Relaxed structures: I4/mmm In(101) on P6/mmm AlB2(0001)

13 cells of In(101) on 16 of AlB2(0001), with [35-3] along [11-20]; the film is strained by +0.2% and −0.4% in the plane and +0.3% along its normal. The learned potential PET-MAD placed the film on the substrate, for up to three pairs of terminations. DFT then relaxed up to 6 Å on each side of the interface, with the rest of the substrate held and the rest of the film rigid, and the same atoms of each slab alone.

The interface (Al64B128In65), relaxed in r2SCAN+rVV10:
257
Lattice="11.9533 0 0 -5.9766 10.3518 0 0 0 38.4" pbc="T T F"
Al 0.004 0.009 6.912
Al 2.993 0.009 6.912
Al 5.981 0.009 6.912
Al 8.969 0.009 6.912
Al -1.49 2.597 6.912
Al 1.499 2.597 6.912
Al 4.487 2.597 6.912
Al 7.475 2.597 6.912
Al -2.984 5.185 6.912
Al 0.004 5.185 6.912
Al 2.993 5.185 6.912
Al 5.981 5.185 6.912
Al -4.478 7.773 6.912
Al -1.49 7.773 6.912
Al 1.499 7.773 6.912
Al 4.487 7.773 6.912
B 1.501 0.866 8.694
B 4.489 0.866 8.694
B 7.478 0.866 8.694
B 10.466 0.866 8.694
B 0.005 1.729 8.694
B 2.993 1.729 8.694
B 5.982 1.729 8.694
B 8.97 1.729 8.694
B 0.007 3.454 8.694
B 2.995 3.454 8.694
B 5.983 3.454 8.694
B 8.972 3.454 8.694
B -1.489 4.317 8.694
B 1.499 4.317 8.694
B 4.487 4.317 8.694
B 7.476 4.317 8.694
B -1.488 6.042 8.694
B 1.501 6.042 8.694
B 4.489 6.042 8.694
B 7.477 6.042 8.694
B -2.983 6.905 8.694
B 0.005 6.905 8.694
B 2.993 6.905 8.694
B 5.982 6.905 8.694
B -2.982 8.63 8.694
B 0.007 8.63 8.694
B 2.995 8.63 8.694
B 5.983 8.63 8.694
B -4.478 9.493 8.694
B -1.489 9.493 8.694
B 1.499 9.493 8.694
B 4.487 9.493 8.694
Al -0.001 0.004 10.283
Al 2.987 0.004 10.283
Al 5.975 0.004 10.283
Al 8.964 0.004 10.283
Al -1.496 2.592 10.283
Al 1.493 2.592 10.283
Al 4.481 2.592 10.283
Al 7.469 2.592 10.283
Al -2.99 5.18 10.283
Al -0.001 5.18 10.283
Al 2.987 5.18 10.283
Al 5.975 5.18 10.283
Al -4.484 7.768 10.283
Al -1.495 7.768 10.283
Al 1.493 7.768 10.283
Al 4.481 7.768 10.283
B 1.494 0.863 11.908
B 4.482 0.863 11.908
B 7.471 0.863 11.908
B 10.459 0.863 11.908
B 0 1.725 11.908
B 2.988 1.725 11.908
B 5.977 1.725 11.908
B 8.965 1.725 11.908
B 0 3.451 11.908
B 2.988 3.451 11.908
B 5.977 3.451 11.908
B 8.965 3.451 11.908
B -1.494 4.313 11.908
B 1.494 4.313 11.908
B 4.482 4.313 11.908
B 7.471 4.313 11.908
B -1.494 6.039 11.908
B 1.494 6.039 11.908
B 4.482 6.039 11.908
B 7.471 6.039 11.908
B -2.988 6.901 11.908
B 0 6.901 11.908
B 2.988 6.901 11.908
B 5.977 6.901 11.908
B -2.988 8.627 11.908
B 0 8.627 11.908
B 2.988 8.627 11.908
B 5.977 8.627 11.908
B -4.482 9.489 11.908
B -1.494 9.489 11.908
B 1.494 9.489 11.908
B 4.482 9.489 11.908
Al 0 0 13.54
Al 2.988 0 13.54
Al 5.977 0 13.54
Al 8.965 0 13.54
Al -1.494 2.588 13.54
Al 1.494 2.588 13.54
Al 4.482 2.588 13.54
Al 7.471 2.588 13.54
Al -2.988 5.176 13.54
Al 0 5.176 13.54
Al 2.988 5.176 13.54
Al 5.977 5.176 13.54
Al -4.482 7.764 13.54
Al -1.494 7.764 13.54
Al 1.494 7.764 13.54
Al 4.482 7.764 13.54
B 1.494 0.86 15.139
B 4.483 0.861 15.139
B 7.472 0.862 15.143
B 10.46 0.862 15.143
B 0.001 1.722 15.142
B 2.988 1.721 15.141
B 5.978 1.724 15.14
B 8.966 1.724 15.14
B 2.987 3.447 15.145
B 8.965 3.45 15.149
B 5.976 3.45 15.141
B -1.493 4.312 15.134
B 1.495 4.311 15.138
B 4.482 4.311 15.142
B 7.471 4.312 15.14
B -1.494 6.037 15.15
B 1.492 6.036 15.148
B 4.481 6.036 15.14
B 7.471 6.037 15.141
B -2.988 6.899 15.139
B 0.002 6.9 15.138
B 2.99 6.899 15.148
B -2.987 8.624 15.14
B 0.001 8.625 15.142
B 2.988 8.624 15.139
B 5.977 8.624 15.136
B -4.482 9.486 15.147
B -1.493 9.486 15.139
B 1.496 9.488 15.146
B 0 3.449 15.151
B 5.977 6.899 15.151
B 4.483 9.486 15.152
Al 2.988 0.002 16.841
Al 4.485 2.582 16.83
Al 7.469 2.578 16.847
Al -0.004 10.348 16.833
Al 1.499 2.589 16.856
Al 10.458 2.583 16.861
Al 0 5.173 16.862
Al 2.989 5.173 16.857
Al 5.979 5.17 16.852
Al 8.963 5.168 16.858
Al -4.483 7.763 16.857
Al -1.499 7.761 16.85
Al 1.493 7.759 16.858
Al 4.48 7.76 16.864
Al 2.981 10.344 16.86
Al 5.975 10.351 16.86
B 1.497 0.861 18.298
B 4.484 0.858 18.311
B 7.462 0.856 18.318
B 10.457 0.856 18.31
B 0 1.726 18.307
B 2.995 1.721 18.315
B 5.973 1.719 18.314
B 8.96 1.721 18.302
B 0.002 3.445 18.32
B 2.994 3.443 18.32
B 5.974 3.444 18.305
B 8.959 3.443 18.314
B -1.498 4.31 18.305
B 1.494 4.309 18.302
B 4.483 4.306 18.302
B 7.47 4.303 18.307
B -1.499 6.036 18.311
B 1.496 6.037 18.318
B 4.485 6.034 18.309
B 7.467 6.034 18.305
B -2.987 6.898 18.302
B -0.004 6.897 18.304
B 2.986 6.894 18.317
B 5.981 6.895 18.314
B -2.99 8.628 18.307
B -0.003 8.623 18.299
B 2.988 8.623 18.306
B 5.979 8.624 18.305
B -4.478 9.489 18.31
B -1.496 9.487 18.304
B 1.486 9.486 18.32
B 4.481 9.487 18.321
In 4.695 2.822 20.464
In -0.22 9.985 20.497
In 2.406 0.414 20.59
In 8.095 2.006 20.63
In 11.234 1.243 20.697
In 1.503 3.74 20.7
In -1.638 4.475 20.734
In 7.102 5.18 20.684
In 3.834 6.011 20.718
In 0.582 6.831 20.724
In -2.652 7.605 20.689
In 6.104 8.326 20.731
In 2.965 9.096 20.719
In 5.143 1.127 23.444
In 8.402 0.3 23.532
In 1.936 2.019 23.495
In 7.404 3.454 23.53
In 4.245 4.314 23.542
In 5.705 9.946 23.532
In -1.323 2.751 23.551
In 0.984 5.182 23.603
In -2.262 5.912 23.588
In 6.578 6.698 23.591
In 3.403 7.517 23.607
In 0.083 8.329 23.57
In -3.094 9.151 23.552
In 1.438 0.117 26.256
In 10.173 0.914 26.256
In 6.955 1.71 26.256
In 3.737 2.506 26.256
In 0.519 3.303 26.256
In 9.254 4.099 26.256
In 6.036 4.895 26.256
In 2.817 5.691 26.256
In -0.401 6.488 26.256
In -3.619 7.284 26.256
In 5.116 8.08 26.256
In 1.898 8.877 26.256
In -1.32 9.673 26.256
In 3.294 0.627 28.892
In 0.076 1.423 28.892
In 8.811 2.219 28.892
In 5.593 3.016 28.892
In 2.375 3.812 28.892
In -0.843 4.608 28.892
In 7.892 5.405 28.892
In 4.673 6.201 28.892
In 1.455 6.997 28.892
In -1.763 7.793 28.892
In 6.972 8.59 28.892
In 3.754 9.386 28.892
In 0.536 10.182 28.892
In 8.365 0.356 31.601
In 5.147 1.152 31.601
In 1.928 1.949 31.601
In -1.29 2.745 31.601
In 7.445 3.541 31.601
In 4.227 4.338 31.601
In 1.009 5.134 31.601
In -2.209 5.93 31.601
In 6.526 6.726 31.601
In 3.308 7.523 31.601
In 0.09 8.319 31.601
In -3.129 9.115 31.601
In 5.606 9.912 31.601

The strained slab of I4/mmm In(101) alone (In65), relaxed in r2SCAN+rVV10:
65
Lattice="11.9533 0 0 -5.9766 10.3518 0 0 0 24" pbc="T T F"
In 3.456 0.676 6.686
In 0.238 1.473 6.685
In 8.974 2.269 6.688
In 5.756 3.062 6.689
In 2.538 3.861 6.686
In -0.681 4.658 6.684
In 8.052 5.453 6.687
In 4.834 6.25 6.686
In 1.615 7.045 6.687
In -1.603 7.842 6.687
In -4.822 8.64 6.69
In 3.916 9.436 6.685
In 0.699 10.23 6.689
In 8.522 0.318 9.379
In 5.303 1.114 9.38
In 2.085 1.911 9.378
In -1.132 2.708 9.379
In 7.601 3.504 9.379
In 4.383 4.3 9.38
In 1.165 5.097 9.378
In -2.053 5.892 9.378
In 6.682 6.688 9.38
In 3.465 7.485 9.377
In 0.246 8.281 9.379
In -2.973 9.078 9.38
In 5.762 9.874 9.378
In 1.558 0.121 11.989
In 10.293 0.917 11.989
In 7.075 1.713 11.989
In 3.856 2.51 11.989
In 0.638 3.306 11.989
In 9.373 4.102 11.989
In 6.155 4.899 11.989
In 2.937 5.695 11.989
In -0.281 6.491 11.989
In -3.499 7.287 11.989
In 5.236 8.084 11.989
In 2.017 8.88 11.989
In -1.201 9.676 11.989
In 3.414 0.63 14.624
In 0.195 1.426 14.624
In 8.931 2.223 14.624
In 5.712 3.019 14.624
In 2.494 3.815 14.624
In -0.724 4.612 14.624
In 8.011 5.408 14.624
In 4.793 6.204 14.624
In 1.575 7 14.624
In -1.643 7.797 14.624
In -4.862 8.593 14.624
In 3.873 9.389 14.624
In 0.655 10.186 14.624
In 8.485 0.359 17.333
In 5.266 1.156 17.333
In 2.048 1.952 17.333
In -1.17 2.748 17.333
In 7.565 3.545 17.333
In 4.347 4.341 17.333
In 1.129 5.137 17.333
In -2.09 5.933 17.333
In 6.646 6.73 17.333
In 3.427 7.526 17.333
In 0.209 8.322 17.333
In -3.009 9.118 17.333
In 5.726 9.915 17.333

The interface (Al64B128In65), relaxed in r2SCAN+rVV10:
257
Lattice="11.9533 0 0 -5.9766 10.3518 0 0 0 38.4" pbc="T T F"
B 1.507 0.874 6.946
B 4.496 0.874 6.946
B 7.484 0.874 6.946
B 10.472 0.874 6.946
B 0.013 1.737 6.945
B 3.001 1.737 6.945
B 5.989 1.737 6.945
B 8.978 1.737 6.945
B 0.013 3.462 6.946
B 3.002 3.462 6.946
B 5.99 3.462 6.946
B 8.978 3.462 6.946
B -1.481 4.325 6.945
B 1.507 4.325 6.945
B 4.495 4.325 6.945
B 7.484 4.325 6.945
B -1.481 6.05 6.946
B 1.507 6.05 6.946
B 4.496 6.05 6.946
B 7.484 6.05 6.946
B -2.975 6.913 6.945
B 0.013 6.913 6.945
B 3.001 6.913 6.945
B 5.99 6.913 6.945
B -2.975 8.637 6.946
B 0.013 8.637 6.946
B 3.002 8.637 6.946
B 5.99 8.637 6.946
B -4.47 9.501 6.945
B -1.481 9.501 6.945
B 1.507 9.501 6.945
B 4.495 9.501 6.945
Al 0.012 0.01 8.451
Al 3 0.01 8.451
Al 5.988 0.01 8.451
Al 8.977 0.01 8.451
Al -1.482 2.598 8.451
Al 1.506 2.598 8.451
Al 4.494 2.598 8.451
Al 7.483 2.598 8.451
Al -2.976 5.186 8.451
Al 0.012 5.186 8.451
Al 3 5.186 8.451
Al 5.988 5.186 8.451
Al -4.471 7.774 8.451
Al -1.482 7.774 8.451
Al 1.506 7.774 8.451
Al 4.494 7.774 8.451
B 1.503 0.863 10.195
B 4.491 0.863 10.195
B 7.479 0.863 10.195
B 10.468 0.863 10.195
B 0.008 1.726 10.195
B 2.996 1.726 10.195
B 5.985 1.726 10.195
B 8.973 1.726 10.195
B 0.009 3.451 10.195
B 2.997 3.451 10.195
B 5.985 3.451 10.195
B 8.974 3.451 10.195
B -1.486 4.314 10.195
B 1.502 4.314 10.195
B 4.491 4.314 10.195
B 7.479 4.314 10.195
B -1.485 6.039 10.195
B 1.503 6.039 10.195
B 4.491 6.039 10.195
B 7.479 6.039 10.195
B -2.98 6.902 10.195
B 0.008 6.902 10.195
B 2.997 6.902 10.195
B 5.985 6.902 10.195
B -2.98 8.627 10.195
B 0.009 8.627 10.195
B 2.997 8.627 10.195
B 5.985 8.627 10.195
B -4.474 9.49 10.195
B -1.486 9.49 10.195
B 1.502 9.49 10.195
B 4.491 9.49 10.195
Al 0 0 11.794
Al 2.988 0 11.794
Al 5.977 0 11.794
Al 8.965 0 11.794
Al -1.494 2.588 11.794
Al 1.494 2.588 11.794
Al 4.482 2.588 11.794
Al 7.471 2.588 11.794
Al -2.988 5.176 11.794
Al 0 5.176 11.794
Al 2.988 5.176 11.794
Al 5.977 5.176 11.794
Al -4.482 7.764 11.794
Al -1.494 7.764 11.794
Al 1.494 7.764 11.794
Al 4.482 7.764 11.794
B 1.494 0.863 13.427
B 4.482 0.863 13.427
B 7.471 0.863 13.427
B 10.459 0.863 13.427
B 0 1.725 13.427
B 2.988 1.725 13.427
B 5.977 1.725 13.427
B 8.965 1.725 13.427
B 0 3.451 13.427
B 2.988 3.451 13.427
B 5.977 3.451 13.427
B 8.965 3.451 13.427
B -1.494 4.313 13.427
B 1.494 4.313 13.427
B 4.482 4.313 13.427
B 7.471 4.313 13.427
B -1.494 6.039 13.427
B 1.494 6.039 13.427
B 4.482 6.039 13.427
B 7.471 6.039 13.427
B -2.988 6.901 13.427
B 0 6.901 13.427
B 2.988 6.901 13.427
B 5.977 6.901 13.427
B -2.988 8.627 13.427
B 0 8.627 13.427
B 2.988 8.627 13.427
B 5.977 8.627 13.427
B -4.482 9.489 13.427
B -1.494 9.489 13.427
B 1.494 9.489 13.427
B 4.482 9.489 13.427
Al 8.964 0.002 15.079
Al 11.95 0.002 15.076
Al 1.49 2.583 15.075
Al 4.48 2.586 15.079
Al 7.473 2.588 15.076
Al 10.457 2.585 15.088
Al -0.005 5.169 15.076
Al 2.987 5.173 15.079
Al 5.974 5.175 15.079
Al 8.965 5.171 15.076
Al -1.496 7.762 15.078
Al 1.492 7.763 15.076
Al 4.479 7.761 15.08
Al 7.47 7.762 15.079
Al -2.99 10.35 15.078
Al -0.002 10.349 15.079
B 1.494 0.856 16.672
B 4.48 0.858 16.679
B 7.467 0.858 16.682
B 10.455 0.853 16.715
B -0.001 1.718 16.71
B 2.985 1.716 16.706
B 5.973 1.719 16.707
B 8.958 1.72 16.715
B 0.002 3.445 16.707
B 2.986 3.448 16.703
B 5.973 3.45 16.71
B 8.961 3.449 16.707
B -1.495 4.313 16.716
B 1.491 4.308 16.682
B 4.478 4.309 16.678
B 7.467 4.312 16.676
B -1.494 6.036 16.677
B 1.495 6.034 16.707
B 4.479 6.034 16.715
B 7.466 6.035 16.712
B -2.986 6.901 16.708
B -0.005 6.9 16.705
B 2.983 6.897 16.68
B 5.972 6.898 16.678
B -2.988 8.623 16.677
B -0.003 8.623 16.679
B 2.985 8.62 16.71
B 5.97 8.62 16.709
B -4.482 9.486 16.703
B -1.497 9.486 16.712
B 1.485 9.486 16.705
B 4.476 9.484 16.682
Al 1.506 2.569 18.365
Al 4.475 2.569 18.36
Al 7.455 2.583 18.357
Al 10.457 2.58 18.372
Al -2.985 5.197 18.357
Al 0.025 5.182 18.364
Al 2.985 5.157 18.393
Al 5.973 5.168 18.383
Al -4.48 7.771 18.363
Al -1.493 7.774 18.402
Al 1.49 7.761 18.36
Al 4.481 7.754 18.395
Al -2.996 10.348 18.403
Al -0.015 10.349 18.404
Al 2.961 10.329 18.38
Al 5.978 10.33 18.357
In 1.244 0.936 20.787
In 4.423 1.023 20.849
In 7.614 1.032 20.815
In 1.337 4.134 20.827
In 4.525 4.142 20.8
In 7.732 4.217 20.775
In -1.419 5.831 20.762
In 2.877 6.947 20.82
In 6.133 6.931 20.821
In -3.109 8.547 20.827
In 0.151 8.599 20.815
In 4.457 9.715 20.816
In 10.433 2.589 21.206
In 3.344 2.5 23.517
In 2.392 5.649 23.623
In -4.043 7.305 23.615
In 4.738 8.057 23.571
In 1.484 8.779 23.607
In 1.045 0.13 23.749
In 9.676 0.793 23.68
In 6.54 1.656 23.699
In 0.128 3.31 23.739
In 8.769 4.145 23.713
In 5.608 4.88 23.654
In -0.832 6.433 23.704
In -1.716 9.615 23.683
In 2.847 0.581 26.37
In -0.371 1.378 26.37
In 8.364 2.174 26.37
In 5.146 2.97 26.37
In 1.927 3.767 26.37
In -1.291 4.563 26.37
In 7.444 5.359 26.37
In 4.226 6.155 26.37
In 1.008 6.952 26.37
In -2.21 7.748 26.37
In 6.525 8.544 26.37
In 3.306 9.341 26.37
In 0.088 10.137 26.37
In 7.921 0.294 29.006
In 4.703 1.091 29.006
In 1.485 1.887 29.006
In 10.22 2.683 29.006
In 7.002 3.48 29.006
In 3.783 4.276 29.006
In 0.565 5.072 29.006
In -2.653 5.869 29.006
In 6.082 6.665 29.006
In 2.864 7.461 29.006
In -0.354 8.257 29.006
In -3.573 9.054 29.006
In 5.163 9.85 29.006
In 1.038 0.024 31.715
In 9.774 0.82 31.715
In 6.555 1.616 31.715
In 3.337 2.413 31.715
In 0.119 3.209 31.715
In 8.854 4.005 31.715
In 5.636 4.801 31.715
In 2.418 5.598 31.715
In -0.801 6.394 31.715
In -4.019 7.19 31.715
In 4.716 7.987 31.715
In 1.498 8.783 31.715
In -1.72 9.579 31.715
